Relaxed structures from a DFT study of these cases:
- an O vacancy with added NH near the interface of amorphous SiO2 on amorphous InGaZnO4
- an O vacancy near the interface of amorphous SiO2 on amorphous InGaZnO4

They can include metastable forms and reference structures, such as a clean host or a free molecule. Learned potentials proposed many of the starting structures, and made any amorphous part.

A periodic cell (Ga20HIn20NO149Si35Zn20, charge +1, net moment 1 μB), relaxed in HSE06:
246
Lattice="11 0 0 0 11 0 0 0 26.3236" pbc="T T T"
O 6.869 4.539 0
Si 9.311 10.063 0.086
O 4.734 10.298 0.051
O 7.619 9.948 0.185
O 9.765 0.53 0.403
O 6.714 1.879 0.411
Zn 8.853 2.131 0.507
O 1.548 7.473 0.529
O 4.645 3.737 0.565
Zn 0.421 5.792 0.568
Ga 6.267 0.138 0.718
O 2.149 2.483 0.725
O 2.103 10.421 0.837
In 5.38 5.782 0.906
O 9.514 6.049 0.97
O 6.603 7.463 1.116
O 9.996 9.038 1.172
In 8.58 7.602 1.819
Ga 0.923 8.714 1.9
Zn 3.003 3.846 1.962
O 9.083 3.209 2.101
In 1.899 0.994 2.205
O 1.053 4.708 2.172
O 6.051 10.771 2.489
O 4.313 5.385 2.677
Zn 4.628 9.365 2.719
Ga 10.703 3.568 2.833
O 2.744 8.444 2.835
O -0.001 7.475 3.091
O 5.993 2.8 3.197
O 0.732 10.21 3.175
O 0.438 1.971 3.333
Zn 7.854 2.437 3.302
O 3.119 2.514 3.447
O 3.51 10.923 3.353
O 8.145 8.53 3.616
Zn 3.679 6.969 3.748
Ga 5.538 4.471 3.794
Zn 0.82 5.878 3.845
Zn 7.434 10.295 3.84
O 6.999 5.579 3.88
In 5.036 1.173 4.035
Ga 2.264 9.811 4.144
O 8.556 0.862 4.196
O 5.14 8.209 4.3
O 10.36 4.501 4.46
In 10.63 0.565 4.673
In 9.923 8.136 4.736
Zn 6.84 7.365 4.8
O 2.41 6.125 4.947
Ga 2.536 2.171 5.172
In 8.412 4.91 5.304
O 6.215 10.887 5.29
O 1.702 0.529 5.428
O 4.749 4.55 5.46
O 7.254 3.192 5.618
O 2.616 9.008 5.715
O 8.572 6.912 5.793
O 10.241 9.834 5.796
O 4.225 1.823 5.909
Zn 5.122 9.31 6.008
O 0.17 7.039 6.096
In 7.928 1.313 6.292
O 10.098 1.849 6.293
O 1.857 3.541 6.254
Zn 10.875 3.625 6.264
Ga 3.15 4.946 6.311
Ga 1.919 7.467 6.438
Ga 5.657 3.547 6.767
O 6.257 7.936 7.005
O 9.438 4.712 7.231
In 2.083 10.49 7.276
O 3.029 6.39 7.442
Ga 10.031 6.487 7.472
N 8.189 10.518 7.484
O 6.125 1.849 7.627
O 4.267 10.151 7.581
Ga 4.51 0.982 7.661
O 6.569 4.916 7.724
Zn 10.55 9.317 7.659
O 3.975 3.889 7.903
Ga 7.609 8.714 7.934
O 1.471 8.593 8.088
O 2.756 1.261 8.22
Zn 10.397 1.626 8.3
O 9.272 7.987 8.277
H 8.761 10.816 8.281
Zn 5.637 6.622 8.394
O 0.322 10.923 8.442
O 8.491 2.207 8.455
Ga 2.391 3.018 8.495
Ga 7.967 4.015 8.604
O 0.405 6.065 8.732
O 0.56 3.203 8.79
Ga 6.773 1.528 9.447
In 2.261 6.987 9.383
O 4.32 7.684 9.5
O 6.923 9.167 9.603
O 5.026 0.716 9.706
Ga 10.784 4.639 9.69
Zn 4.833 4.125 9.842
In 4.798 9.632 9.77
O 8.951 4.934 9.891
O 6.626 3.333 9.95
Zn 0.949 9.768 10.125
O 3.136 3.044 10.274
O 6.274 6.165 10.431
O 3.48 5.593 10.56
O 7.664 0.737 10.841
O 2.857 10.154 10.771
O 10.284 10.43 10.87
In 3.166 1.153 11.04
In 8.35 9.709 11.015
O 1.367 8.026 11.064
Ga 7.923 5.857 11.202
O 0.529 5.003 11.337
Ga 4.764 6.756 11.332
O 9.765 2.565 11.46
Zn 2.368 4.315 11.535
O 8.952 7.308 11.676
Ga 10.576 0.961 11.9
In 7.743 2.654 11.861
O 1.288 1.62 12.008
O 4.767 8.527 12.053
In 0.127 6.941 12.348
O 5.718 2.505 12.353
O 7.596 4.655 12.563
Zn 10.561 3.888 12.653
In 2.71 8.936 12.764
O 7.585 9.508 12.908
O 3.611 1.153 13.098
O 4.564 5.736 13.07
O 9.92 0.073 13.441
O 2.198 6.888 13.375
O 2.455 4.202 13.464
Si 5.124 1.562 13.559
Zn 8.505 7.881 13.573
Ga 5.756 9.212 13.561
O 5.928 0.154 13.69
O 10.235 5.545 13.665
O 10.396 8.412 13.686
O 1.361 10.148 13.747
Zn 7.901 0.211 13.912
In 5.966 4.257 13.896
Si 3.121 5.65 13.904
In 1.918 2.098 14.021
O 8.233 2.123 14.036
O 10.864 2.709 14.156
Si 10.832 9.897 14.155
O 6.629 7.753 14.411
O 4.081 9.228 14.526
O 5.13 2.58 14.781
Si 9.48 2.574 14.998
Si 9.764 5.487 15.211
O 8.649 6.672 15.419
O 6.371 5.308 15.539
O 3.428 5.663 15.487
O 9.109 4.054 15.55
Si 6.998 6.742 15.639
O 10.361 10.034 15.715
O 2.099 2.02 15.988
O 0.039 5.732 16.146
Si 4.055 9.7 16.097
O 9.737 1.562 16.223
O 5.387 10.593 16.29
O 7.894 10.81 16.441
O 2.747 10.529 16.509
Si 9.507 0.025 16.661
Si 3.59 5.131 17.018
O 4.382 3.749 17.072
O 6.65 7.416 17.056
O 4.219 8.464 17.103
Si 2.463 1.006 17.154
Si 6.509 0.199 17.255
O 6.298 1.792 17.408
O 2.09 4.975 17.623
Si 0.578 5.536 17.645
Si 4.949 2.538 17.949
Si 5.259 7.509 17.884
O 3.778 1.426 18.017
O 4.456 6.121 17.966
O 1.259 0.913 18.224
O 9.906 10.771 18.19
O 0.561 7.013 18.306
O 10.589 4.559 18.478
O 6.483 10.533 18.727
Si 10.911 0.713 19.056
O 10.077 2.08 19.274
O 5.734 8.088 19.327
O 5.343 3.103 19.42
O 2.596 8.126 19.616
Si 10.333 3.59 19.745
Si 1.157 7.393 19.742
Si 5.871 9.611 19.9
O 4.347 9.974 20.331
O 0.253 0.038 20.471
O 3.109 3.989 20.454
O 0.169 8.403 20.522
O 1.362 6.038 20.584
O 0.639 3.534 20.677
Si 4.691 3.851 20.674
O 9.097 4.119 20.672
O 5.231 5.368 20.869
Si 3.329 8.848 20.872
Si 1.767 4.575 21.099
O 6.728 9.775 21.25
Si 0.606 9.737 21.341
O 2.18 9.614 21.711
O 4.041 7.679 21.757
O 4.97 3.013 22.026
Si 4.989 6.412 22.075
Si 8.816 3.966 22.255
O 6.456 6.953 22.434
O 7.545 3.023 22.523
O 1.902 4.702 22.698
O 10.824 9.814 22.732
O 8.885 8.03 22.833
Si 6.751 10.363 22.774
O 6.077 0.828 22.865
Si 6.115 2.424 22.987
O 10.16 3.433 22.975
O 8.525 5.403 23.002
O 8.329 10.593 23.104
Si 7.842 6.872 23.209
O 4.344 5.571 23.331
Si 9.426 9.459 23.404
O 6.079 9.373 23.838
Si 2.903 5.049 23.897
O 5.788 2.873 24.516
Si 10.558 3.45 24.544
O 2.338 6.327 24.737
O 0.717 2.363 24.823
O 2.955 3.686 24.794
O 7.57 6.909 24.82
O 9.677 9.383 24.99
O 2.951 0.904 25.129
O 2.81 9.074 25.091
O 10.871 4.932 25.162
O 9.113 3.18 25.272
Si 2.225 2.358 25.427
In 8.686 5.258 25.617
In 6.164 8.434 25.606
Si 2.736 7.56 25.708
Si 3.133 10.464 25.902
Si 5.948 3.198 26.086
O 4.291 7.26 26.173

A periodic cell (Ga20HIn20NO149Si35Zn20, charge +1, net moment 1 μB), relaxed in HSE06:
246
Lattice="11 0 0 0 11 0 0 0 26.3236" pbc="T T T"
O 4.716 10.284 0.044
Si 9.3 10.063 0.095
O 7.608 9.938 0.163
O 6.704 1.872 0.387
O 9.733 0.528 0.451
O 1.535 7.448 0.525
Zn 8.821 2.136 0.561
O 4.641 3.724 0.552
Zn 0.414 5.769 0.577
Ga 6.255 0.132 0.686
O 2.152 2.467 0.73
O 2.061 10.397 0.817
In 5.381 5.769 0.896
O 9.506 6.023 0.983
O 6.608 7.446 1.119
O 9.983 9.025 1.171
In 8.586 7.583 1.843
Ga 0.907 8.697 1.897
Zn 3.007 3.818 1.966
In 1.873 0.968 2.192
O 9.054 3.178 2.179
O 1.042 4.694 2.188
O 6.067 10.787 2.457
O 4.309 5.337 2.659
O 2.682 8.416 2.835
Zn 4.683 9.347 2.768
Ga 10.692 3.561 2.856
O 10.948 7.464 3.088
O 5.999 2.791 3.233
O 0.714 10.199 3.194
O 0.429 1.956 3.33
O 3.492 10.893 3.278
Zn 7.857 2.433 3.44
O 3.118 2.489 3.465
O 8.137 8.547 3.629
Zn 3.618 6.912 3.673
Ga 5.557 4.477 3.79
Zn 7.403 10.314 3.85
O 7.028 5.576 3.877
Zn 0.79 5.884 3.857
In 4.997 1.154 3.992
Ga 2.27 9.794 4.129
O 5.101 8.07 4.222
O 8.535 0.847 4.351
O 10.369 4.495 4.492
In 10.66 0.565 4.684
In 9.92 8.178 4.743
Zn 6.825 7.367 4.796
O 2.395 6.113 4.947
O 5.937 10.641 5.142
Ga 2.574 2.174 5.206
In 8.433 4.956 5.321
O 1.766 0.513 5.427
O 4.787 4.572 5.464
O 7.323 3.204 5.63
O 2.699 8.989 5.703
O 8.567 6.957 5.82
O 10.332 9.847 5.815
O 4.296 1.867 5.917
Zn 4.899 9.137 5.98
O 0.164 7.036 6.074
O 1.91 3.554 6.281
Zn 10.935 3.7 6.319
Ga 3.186 4.972 6.302
H 7.026 10.44 6.284
O 10.282 1.872 6.357
Ga 1.904 7.477 6.436
In 8.198 1.505 6.479
Ga 5.669 3.521 6.758
O 6.186 7.881 6.996
N 7.797 10.451 7.017
O 9.458 4.758 7.251
In 2.092 10.496 7.288
O 3.023 6.403 7.442
Ga 10.012 6.562 7.47
Ga 4.543 0.967 7.643
O 6.181 1.821 7.642
O 4.257 10.143 7.617
O 6.589 4.897 7.717
Zn 10.493 9.429 7.706
O 4.025 3.916 7.915
Ga 7.547 8.741 7.886
O 1.46 8.607 8.052
O 2.784 1.292 8.178
O 9.233 8.077 8.259
Zn 10.486 1.649 8.425
Zn 5.619 6.596 8.388
O 8.576 2.25 8.49
Ga 2.437 3.045 8.489
O 0.373 10.947 8.507
Ga 7.975 4.046 8.634
O 0.376 6.144 8.745
O 0.607 3.268 8.802
In 2.259 7.018 9.38
Ga 6.748 1.52 9.476
O 4.318 7.689 9.511
O 6.918 9.223 9.562
O 5.013 0.73 9.721
Ga 10.794 4.697 9.685
In 4.791 9.64 9.773
Zn 4.853 4.141 9.852
O 8.959 4.956 9.914
O 6.648 3.333 9.954
Zn 0.959 9.793 10.167
O 3.159 3.053 10.278
O 6.267 6.158 10.43
O 3.47 5.605 10.557
O 7.671 0.759 10.849
O 2.865 10.169 10.793
O 10.291 10.445 10.902
In 8.354 9.732 10.973
In 3.183 1.169 11.058
O 1.373 8.044 11.07
Ga 7.92 5.877 11.214
O 0.536 5.027 11.339
Ga 4.756 6.766 11.326
O 9.778 2.572 11.466
Zn 2.37 4.322 11.528
O 8.956 7.324 11.671
Ga 10.586 0.973 11.932
In 7.756 2.672 11.87
O 1.3 1.634 12.017
O 4.774 8.535 12.054
O 5.725 2.51 12.351
In 0.133 6.956 12.355
O 7.594 4.671 12.57
Zn 10.574 3.902 12.652
In 2.721 8.948 12.776
O 7.585 9.525 12.871
O 3.62 1.164 13.114
O 4.564 5.748 13.068
O 2.2 6.901 13.38
O 9.928 0.085 13.468
O 2.455 4.213 13.461
Si 5.136 1.574 13.565
Zn 8.508 7.911 13.56
Ga 5.766 9.227 13.554
O 5.938 0.165 13.699
O 10.237 5.554 13.666
O 10.399 8.422 13.694
O 1.366 10.155 13.754
Zn 7.911 0.218 13.892
In 5.968 4.276 13.9
Si 3.122 5.66 13.903
In 1.927 2.116 14.03
O 8.239 2.132 14.032
O 10.868 2.717 14.156
Si 10.84 9.903 14.171
O 6.653 7.78 14.411
O 4.091 9.236 14.525
O 5.146 2.596 14.784
Si 9.484 2.58 14.999
Si 9.767 5.494 15.213
O 8.659 6.682 15.428
O 9.11 4.06 15.548
O 6.371 5.335 15.536
O 3.43 5.667 15.485
Si 7.01 6.764 15.64
O 10.372 10.034 15.731
O 2.104 2.034 15.995
O 0.045 5.729 16.148
Si 4.061 9.707 16.098
O 9.739 1.565 16.222
O 5.393 10.595 16.294
O 2.753 10.541 16.503
O 7.9 10.809 16.452
Si 9.512 0.029 16.669
Si 3.596 5.136 17.017
O 4.388 3.753 17.066
O 6.652 7.439 17.054
O 4.214 8.469 17.103
Si 2.469 1.015 17.156
Si 6.515 0.201 17.261
O 6.305 1.795 17.406
O 2.097 4.978 17.623
Si 0.583 5.537 17.647
Si 4.957 2.544 17.945
Si 5.26 7.518 17.883
O 3.786 1.433 18.018
O 4.465 6.125 17.961
O 1.265 0.919 18.225
O 9.912 10.777 18.197
O 0.566 7.015 18.306
O 10.597 4.56 18.484
O 6.48 10.539 18.735
Si 10.918 0.717 19.061
O 10.081 2.082 19.278
O 5.734 8.091 19.327
O 5.353 3.112 19.413
O 2.601 8.118 19.625
Si 1.158 7.393 19.745
Si 10.339 3.591 19.751
Si 5.871 9.611 19.906
O 4.348 9.97 20.341
O 3.112 4.001 20.436
O 0.268 0.042 20.474
O 0.17 8.407 20.52
O 1.352 6.036 20.587
O 0.645 3.528 20.683
Si 4.693 3.853 20.667
O 9.107 4.122 20.681
O 5.239 5.366 20.874
Si 3.332 8.841 20.881
Si 1.772 4.574 21.095
Si 0.61 9.737 21.343
O 6.731 9.768 21.253
O 2.182 9.605 21.72
O 4.045 7.672 21.766
O 4.96 3.001 22.011
Si 4.995 6.406 22.084
Si 8.815 3.961 22.262
O 6.463 6.948 22.44
O 7.535 3.025 22.513
O 1.914 4.693 22.692
O 10.822 9.819 22.729
O 8.892 8.03 22.848
Si 6.749 10.356 22.778
O 6.074 0.823 22.861
Si 6.108 2.419 22.975
O 10.145 3.412 22.995
O 8.531 5.399 23.012
O 8.325 10.591 23.108
Si 7.848 6.87 23.216
O 4.352 5.558 23.338
Si 9.43 9.464 23.411
O 6.076 9.368 23.841
Si 2.909 5.032 23.897
O 5.776 2.875 24.498
Si 10.547 3.43 24.564
O 2.34 6.304 24.739
O 0.709 2.345 24.837
O 2.95 3.664 24.789
O 7.573 6.906 24.826
O 9.693 9.408 24.995
O 2.94 0.884 25.13
O 2.799 9.05 25.087
O 10.867 4.917 25.167
O 9.112 3.164 25.309
Si 2.221 2.341 25.428
In 8.685 5.252 25.618
In 6.161 8.423 25.61
Si 2.728 7.54 25.71
Si 3.114 10.442 25.9
Si 5.941 3.191 26.068
O 4.285 7.248 26.18
O 6.864 4.53 26.309

A periodic cell (Ga20HIn20NO149Si35Zn20), relaxed in HSE06:
246
Lattice="11 0 0 0 11 0 0 0 26.3236" pbc="T T T"
Si 9.317 10.08 0.081
O 7.627 9.967 0.17
O 9.761 0.553 0.383
O 6.72 1.898 0.408
O 1.56 7.497 0.518
Zn 8.849 2.152 0.573
O 4.651 3.761 0.557
Zn 0.436 5.81 0.583
Ga 6.278 0.157 0.711
O 2.173 2.502 0.714
O 2.158 10.458 0.806
In 5.396 5.8 0.917
O 9.53 6.057 0.978
O 6.647 7.458 1.107
O 10.003 9.052 1.157
In 8.619 7.612 1.853
Ga 0.938 8.719 1.916
Zn 2.994 3.874 1.974
In 1.91 1.007 2.192
O 9.053 3.225 2.161
O 1.049 4.731 2.179
O 6.041 10.774 2.468
O 4.314 5.404 2.672
Zn 4.613 9.383 2.746
O 2.724 8.465 2.848
Ga 10.688 3.605 2.852
O 10.982 7.482 3.079
O 0.752 10.255 3.11
O 5.988 2.826 3.192
O 0.434 1.999 3.295
O 3.116 2.533 3.436
Zn 7.853 2.493 3.44
O 3.507 10.938 3.351
O 8.166 8.561 3.627
Ga 5.54 4.497 3.797
Zn 3.662 6.989 3.758
Zn 7.413 10.308 3.839
O 7.008 5.591 3.903
Zn 0.807 5.899 3.889
In 5.032 1.193 4.018
O 8.549 0.852 4.228
Ga 2.232 9.857 4.165
O 5.141 8.206 4.28
O 10.354 4.526 4.481
In 10.632 0.621 4.646
Zn 6.843 7.39 4.818
In 9.947 8.15 4.76
O 2.413 6.135 4.94
Ga 2.546 2.2 5.167
O 6.164 10.878 5.26
O 1.727 0.554 5.393
In 8.409 4.943 5.363
O 4.755 4.573 5.462
O 7.288 3.173 5.605
O 2.62 9.016 5.715
O 10.53 9.832 5.693
O 8.567 6.958 5.785
O 4.24 1.866 5.892
Zn 5.082 9.308 5.997
O 0.182 7.01 6.102
O 1.863 3.562 6.249
In 7.928 1.27 6.349
O 10.118 1.882 6.289
Zn 10.873 3.67 6.313
Ga 3.145 4.979 6.296
Ga 1.887 7.526 6.515
Ga 5.648 3.548 6.758
O 6.231 7.948 6.992
O 9.45 4.794 7.272
In 2 10.484 7.259
O 3 6.391 7.447
Ga 10.038 6.606 7.522
Ga 4.488 0.979 7.623
O 6.093 1.875 7.631
Zn 10.053 9.805 7.576
O 4.25 10.156 7.573
N 8.191 10.574 7.574
O 6.584 4.925 7.697
O 3.976 3.906 7.905
Ga 7.533 8.827 7.927
O 2.736 1.269 8.166
O 1.571 8.616 8.179
Zn 10.362 1.661 8.312
O 9.226 8.08 8.258
Zn 5.692 6.636 8.407
O 8.483 2.263 8.459
Ga 2.387 3.023 8.466
O 0.32 10.978 8.451
H 8.193 10.994 8.501
Ga 7.968 4.047 8.605
O 0.556 3.248 8.752
O 0.388 6.135 8.787
Ga 6.718 1.546 9.437
In 2.289 6.976 9.403
O 4.343 7.646 9.518
O 4.991 0.719 9.7
Ga 10.784 4.668 9.673
O 6.846 9.072 9.651
In 4.755 9.624 9.722
Zn 4.807 4.119 9.831
O 8.952 4.907 9.93
O 6.604 3.344 9.955
Zn 0.904 9.646 9.989
O 3.109 3.02 10.26
O 6.287 6.133 10.449
O 3.484 5.567 10.581
O 7.652 0.716 10.787
O 2.847 10.117 10.752
O 10.284 10.341 10.866
In 3.142 1.117 11.006
In 8.332 9.666 10.954
O 1.374 7.994 11.098
Ga 7.928 5.833 11.226
O 0.525 4.964 11.34
Ga 4.776 6.739 11.329
O 9.771 2.493 11.461
Zn 2.363 4.284 11.533
O 8.967 7.272 11.696
In 7.752 2.634 11.825
Ga 10.585 0.88 11.868
O 1.281 1.572 12.004
O 4.747 8.486 12.08
O 5.741 2.476 12.358
In 0.129 6.901 12.358
Zn 10.566 3.83 12.634
O 7.612 4.617 12.579
In 2.692 8.911 12.728
O 7.574 9.485 12.866
O 3.616 1.133 13.072
O 4.573 5.702 13.081
O 9.932 0.031 13.438
O 2.199 6.852 13.389
Si 5.125 1.533 13.55
O 2.463 4.165 13.465
Zn 8.51 7.884 13.563
Ga 5.749 9.187 13.551
O 5.929 0.125 13.692
O 10.244 5.492 13.665
O 10.404 8.373 13.715
Zn 7.909 0.188 13.833
O 1.372 10.116 13.769
In 5.972 4.221 13.889
Si 3.126 5.617 13.902
In 1.921 2.057 14.004
O 8.24 2.087 14.028
O 10.873 2.681 14.165
Si 10.841 9.862 14.164
O 6.654 7.754 14.426
O 4.081 9.211 14.531
O 5.123 2.547 14.777
Si 9.483 2.539 14.991
Si 9.766 5.444 15.205
O 8.659 6.632 15.424
O 6.366 5.292 15.528
O 3.425 5.635 15.491
O 9.105 4.016 15.553
Si 7.011 6.718 15.635
O 10.367 10.01 15.725
O 2.12 1.987 15.974
O 0.04 5.687 16.147
Si 4.062 9.679 16.095
O 9.737 1.536 16.227
O 5.384 10.584 16.297
O 2.752 10.497 16.531
O 7.899 10.777 16.465
Si 9.51 0 16.664
Si 3.596 5.112 17.018
Si 2.474 0.985 17.149
O 4.39 3.731 17.076
O 6.667 7.379 17.063
O 4.239 8.443 17.103
Si 6.513 0.182 17.255
O 6.308 1.777 17.411
O 2.098 4.955 17.633
Si 0.583 5.512 17.642
Si 4.957 2.519 17.948
Si 5.273 7.485 17.882
O 3.785 1.409 18.02
O 4.461 6.102 17.969
O 1.267 0.914 18.219
O 9.919 10.755 18.195
O 0.563 6.997 18.291
O 10.6 4.544 18.494
O 6.481 10.524 18.73
Si 10.923 0.701 19.053
O 10.089 2.065 19.287
O 5.745 8.07 19.326
O 5.348 3.082 19.422
O 2.599 8.112 19.602
Si 1.159 7.381 19.726
Si 10.345 3.575 19.759
Si 5.875 9.595 19.896
O 4.35 9.957 20.323
O 0.279 0.027 20.466
O 3.117 3.985 20.456
O 0.173 8.393 20.508
O 1.361 6.027 20.567
O 0.65 3.523 20.695
Si 4.7 3.836 20.674
O 9.108 4.102 20.683
O 5.251 5.35 20.865
Si 3.335 8.827 20.86
Si 1.776 4.574 21.101
O 6.733 9.769 21.243
Si 0.617 9.721 21.334
O 4.051 7.659 21.738
O 2.189 9.586 21.706
O 4.974 2.998 22.026
Si 5.01 6.401 22.066
Si 8.822 3.961 22.268
O 6.475 6.948 22.415
O 7.547 3.022 22.532
O 1.916 4.728 22.695
O 10.838 9.804 22.723
O 8.898 8.031 22.825
Si 6.767 10.357 22.767
O 6.087 0.82 22.866
Si 6.119 2.417 22.994
O 10.157 3.427 22.999
O 8.537 5.407 22.994
O 8.347 10.598 23.075
Si 7.854 6.874 23.205
O 4.366 5.569 23.326
Si 9.437 9.461 23.397
O 6.115 9.352 23.824
Si 2.919 5.068 23.896
O 5.787 2.871 24.516
Si 10.566 3.459 24.569
O 2.365 6.353 24.728
O 0.734 2.376 24.823
O 2.968 3.705 24.784
O 7.584 6.914 24.811
O 9.683 9.4 24.981
O 2.978 0.931 25.094
O 2.834 9.092 25.068
O 10.888 4.949 25.163
O 9.134 3.191 25.317
Si 2.246 2.375 25.42
In 8.697 5.274 25.633
In 6.187 8.451 25.619
Si 2.756 7.586 25.706
Si 3.168 10.49 25.869
Si 5.952 3.214 26.086
O 4.307 7.285 26.181
O 6.873 4.555 26.305
O 4.774 10.322 26.309

A periodic cell (Ga20HIn20NO149Si35Zn20), relaxed in HSE06:
246
Lattice="11 0 0 0 11 0 0 0 26.3236" pbc="T T T"
O 6.873 4.554 0
O 4.753 10.322 0.031
Si 9.311 10.086 0.082
O 7.62 9.968 0.17
O 9.747 0.562 0.379
O 6.709 1.899 0.411
O 1.568 7.494 0.53
Zn 8.84 2.161 0.591
O 4.644 3.77 0.562
Zn 0.443 5.811 0.574
Ga 6.274 0.158 0.726
O 2.176 2.495 0.723
O 2.125 10.44 0.832
In 5.399 5.804 0.925
O 9.538 6.068 0.978
O 6.643 7.466 1.113
O 10.002 9.068 1.165
In 8.617 7.618 1.847
Ga 0.96 8.741 1.912
Zn 3.016 3.87 1.976
In 1.932 1.015 2.212
O 9.064 3.244 2.168
O 1.073 4.734 2.164
O 6.073 10.779 2.489
O 4.336 5.41 2.69
Ga 10.714 3.603 2.842
O 2.764 8.472 2.848
Zn 4.66 9.386 2.761
O 0.009 7.505 3.083
O 5.994 2.831 3.197
O 0.763 10.238 3.167
O 0.437 1.989 3.286
O 3.12 2.535 3.444
O 3.541 10.949 3.355
Zn 7.87 2.525 3.47
O 8.165 8.551 3.627
Ga 5.574 4.506 3.807
Zn 3.701 6.997 3.766
Zn 7.466 10.323 3.841
O 7.028 5.619 3.914
Zn 0.845 5.916 3.852
In 5.067 1.198 4.061
O 8.579 0.874 4.227
Ga 2.284 9.855 4.162
O 5.166 8.218 4.315
O 10.407 4.554 4.456
In 10.658 0.616 4.665
In 9.953 8.194 4.74
Zn 6.874 7.402 4.864
O 2.432 6.156 4.951
Ga 2.567 2.198 5.181
In 8.464 4.947 5.338
O 6.24 10.889 5.282
O 1.728 0.553 5.421
O 4.788 4.577 5.475
O 7.357 3.196 5.558
O 2.639 9.04 5.726
O 8.621 6.946 5.803
O 10.243 9.9 5.774
O 4.226 1.81 5.915
Zn 5.149 9.339 6.017
O 0.187 7.113 6.105
O 1.901 3.58 6.236
In 7.991 1.278 6.344
O 10.166 1.914 6.266
Zn 10.927 3.702 6.281
Ga 3.18 4.982 6.323
Ga 1.925 7.519 6.457
Ga 5.718 3.607 6.779
O 6.326 8.024 7.021
O 9.515 4.791 7.246
In 2.155 10.553 7.289
O 2.987 6.413 7.452
Ga 9.996 6.612 7.472
O 6.167 1.965 7.566
Zn 10.554 9.462 7.642
O 4.296 10.184 7.572
Ga 4.606 1.012 7.708
O 6.66 4.96 7.716
O 4.034 3.967 7.925
N 7.887 10.834 7.932
Ga 7.575 8.955 7.999
O 1.503 8.673 8.132
O 9.257 8.162 8.224
O 2.845 1.313 8.287
Zn 10.508 1.715 8.266
O 0.397 0.018 8.424
Zn 5.765 6.684 8.43
H 8.808 10.905 8.367
O 8.65 2.291 8.452
Ga 2.493 3.081 8.545
Ga 7.995 4.006 8.639
O 0.664 3.306 8.792
O 0.352 6.212 8.776
Ga 7.061 1.248 9.265
In 2.274 7.017 9.391
O 4.36 7.66 9.492
O 5.173 0.664 9.649
Ga 10.798 4.719 9.654
O 6.898 8.885 9.748
In 4.851 9.608 9.785
O 6.728 3.172 9.893
Zn 4.989 4.073 9.89
O 8.96 4.97 9.9
Zn 1.007 9.747 10.078
O 3.26 3.07 10.319
O 6.199 5.962 10.461
O 3.382 5.644 10.601
O 2.918 10.147 10.752
O 10.324 10.349 10.822
O 7.745 0.627 10.903
In 3.216 1.146 10.992
In 8.404 9.566 11.008
O 1.402 8.041 11.11
Ga 7.906 5.824 11.218
O 0.516 4.992 11.337
Ga 4.728 6.718 11.331
O 9.763 2.529 11.422
Zn 2.361 4.303 11.54
O 8.928 7.283 11.689
Ga 10.576 0.917 11.805
In 7.716 2.602 11.751
O 1.298 1.579 11.936
O 4.764 8.471 12.076
O 5.709 2.498 12.348
In 0.167 6.909 12.36
Zn 10.506 3.861 12.612
O 7.629 4.595 12.559
In 2.718 8.918 12.761
O 7.597 9.447 12.916
O 3.608 1.133 13.072
O 4.57 5.681 13.082
O 9.95 0.052 13.379
O 2.206 6.858 13.402
Si 5.12 1.532 13.543
O 2.446 4.169 13.473
O 5.923 0.119 13.638
Zn 8.521 7.846 13.606
Ga 5.769 9.175 13.559
Zn 7.912 0.214 13.706
O 10.235 5.52 13.661
O 10.413 8.391 13.67
O 1.38 10.135 13.761
In 5.995 4.201 13.883
Si 3.126 5.609 13.909
In 1.893 2.05 13.966
O 8.227 2.092 14.003
O 10.857 2.689 14.126
Si 10.839 9.884 14.124
O 6.624 7.718 14.437
O 4.092 9.211 14.53
O 5.147 2.527 14.783
Si 9.471 2.535 14.961
Si 9.763 5.441 15.202
O 8.653 6.631 15.425
O 9.101 4.012 15.532
O 6.378 5.259 15.535
O 3.424 5.643 15.497
Si 6.998 6.694 15.646
O 10.341 10.016 15.678
O 2.115 1.976 15.938
O 0.034 5.68 16.148
Si 4.07 9.685 16.095
O 9.733 1.534 16.199
O 5.387 10.598 16.286
O 2.753 10.493 16.526
O 7.896 10.771 16.5
Si 9.504 0 16.643
Si 3.588 5.114 17.021
Si 2.474 0.99 17.125
O 4.39 3.738 17.074
O 6.663 7.349 17.079
O 4.252 8.451 17.103
Si 6.509 0.189 17.261
O 6.311 1.785 17.419
O 2.09 4.948 17.634
Si 0.575 5.502 17.644
Si 4.955 2.524 17.943
Si 5.269 7.482 17.891
O 3.785 1.413 17.996
O 4.442 6.108 17.98
O 1.276 0.935 18.207
O 9.949 10.747 18.165
O 0.549 6.987 18.294
O 10.593 4.532 18.494
O 6.449 10.53 18.739
Si 10.934 0.698 19.034
O 10.086 2.053 19.28
O 5.737 8.071 19.335
O 5.331 3.082 19.424
O 2.58 8.1 19.61
Si 1.138 7.373 19.731
Si 10.339 3.561 19.758
Si 5.852 9.598 19.904
O 4.325 9.949 20.331
O 0.287 0.019 20.447
O 3.108 3.998 20.465
O 0.151 8.388 20.508
O 1.333 6.022 20.579
O 0.643 3.512 20.698
Si 4.69 3.837 20.678
O 9.101 4.086 20.683
O 5.252 5.346 20.873
Si 3.316 8.815 20.867
Si 1.76 4.57 21.109
Si 0.601 9.718 21.328
O 6.707 9.776 21.254
O 4.037 7.648 21.744
O 2.168 9.568 21.717
O 4.96 2.996 22.029
Si 5 6.395 22.073
Si 8.814 3.955 22.267
O 6.461 6.95 22.431
O 7.535 3.021 22.535
O 1.9 4.722 22.704
O 10.812 9.818 22.712
O 8.885 8.033 22.83
Si 6.743 10.36 22.778
O 6.068 0.825 22.887
Si 6.106 2.422 23.001
O 10.145 3.42 23.005
O 8.531 5.405 22.985
O 8.322 10.596 23.09
Si 7.847 6.869 23.207
O 4.354 5.559 23.33
Si 9.421 9.465 23.399
O 6.085 9.358 23.836
Si 2.909 5.056 23.901
O 5.779 2.887 24.522
Si 10.555 3.454 24.573
O 2.36 6.339 24.743
O 0.722 2.371 24.835
O 2.96 3.69 24.785
O 7.582 6.908 24.816
O 9.679 9.403 24.983
O 2.958 0.914 25.116
O 2.828 9.086 25.087
O 10.881 4.945 25.163
O 9.124 3.192 25.326
Si 2.234 2.366 25.43
In 8.696 5.273 25.642
In 6.186 8.449 25.621
Si 2.758 7.576 25.713
Si 3.151 10.479 25.898
Si 5.946 3.218 26.093
O 4.311 7.278 26.179
